Relaxed surfaces of CoGa (Pm-3m)

Miller indices refer to the conventional cell with roughly a = 2.8 Å. A slab's termination, or an adsorbate's site, needn't be the most stable one. Unless it was free, the lattice is the bulk crystal's, which may come from another functional.

A (110) slab (12 Co and 12 Ga atoms), relaxed in r2SCAN:
24
Lattice="4.0766 0 0 0 5.6035 0 0 0 24.2114" pbc="T T F"
Ga 2.038 1.401 6.917
Ga 2.038 4.203 6.917
Co 0 0 7.033
Co 0 2.802 7.033
Ga 0 1.401 9.031
Ga 0 4.203 9.031
Co 2.038 0 9.098
Co 2.038 2.802 9.098
Co 0 0 11.087
Ga 2.038 1.401 11.1
Co 0 2.802 11.087
Ga 2.038 4.203 11.1
Co 2.038 0 13.125
Ga 0 1.401 13.112
Co 2.038 2.802 13.125
Ga 0 4.203 13.112
Co 0 0 15.113
Co 0 2.802 15.113
Ga 2.038 1.401 15.181
Ga 2.038 4.203 15.181
Co 2.038 0 17.178
Co 2.038 2.802 17.178
Ga 0 1.401 17.295
Ga 0 4.203 17.295

A (221) slab (24 Co and 24 Ga atoms, net moment 2 μB), relaxed in r2SCAN:
48
Lattice="6.3014 0 0 -2.6373 7.7148 0 0 0 25.513" pbc="T T F"
Co 2.585 0.865 7.227
Ga 3.011 3.304 7.458
Ga 1.781 6.923 7.452
Co 4.925 1.727 7.976
Co 3.711 5.528 8.052
Ga 0.509 0.186 8.317
Ga -0.667 4.062 8.313
Co 1.159 2.479 8.882
Co -0.19 6.467 8.886
Ga 1.726 4.891 9.303
Ga 3.107 1.064 9.536
Co 3.649 3.42 9.931
Co 2.353 7.241 9.913
Ga 5.561 1.906 10.349
Ga 4.25 5.752 10.378
Co 1.154 0.398 10.849
Co -0.138 4.255 10.808
Ga 1.75 2.757 11.304
Ga 0.431 6.602 11.28
Co 2.338 5.106 11.804
Co 3.675 1.256 11.862
Ga 4.256 3.617 12.291
Ga 2.934 7.456 12.285
Co -0.151 2.097 12.751
Co -1.459 5.969 12.762
Ga 1.757 0.61 13.228
Ga 0.435 4.449 13.222
Co 2.353 2.96 13.709
Co 1.016 6.809 13.65
Ga 4.26 1.464 14.233
Ga 2.942 5.308 14.209
Co 4.829 3.811 14.705
Co 3.537 7.668 14.664
Ga 0.441 2.313 15.135
Ga -0.87 6.16 15.164
Co 2.338 0.825 15.6
Co 1.042 4.646 15.582
Ga 1.585 7.002 15.977
Ga 2.965 3.175 16.21
Co 4.881 1.599 16.627
Co 3.532 5.587 16.631
Ga 0.518 0.165 17.196
Ga -0.943 4.004 17.2
Co 0.98 2.538 17.461
Co -0.234 6.339 17.537
Ga 2.91 1.142 18.061
Ga 1.68 4.762 18.055
Co 2.106 7.201 18.286
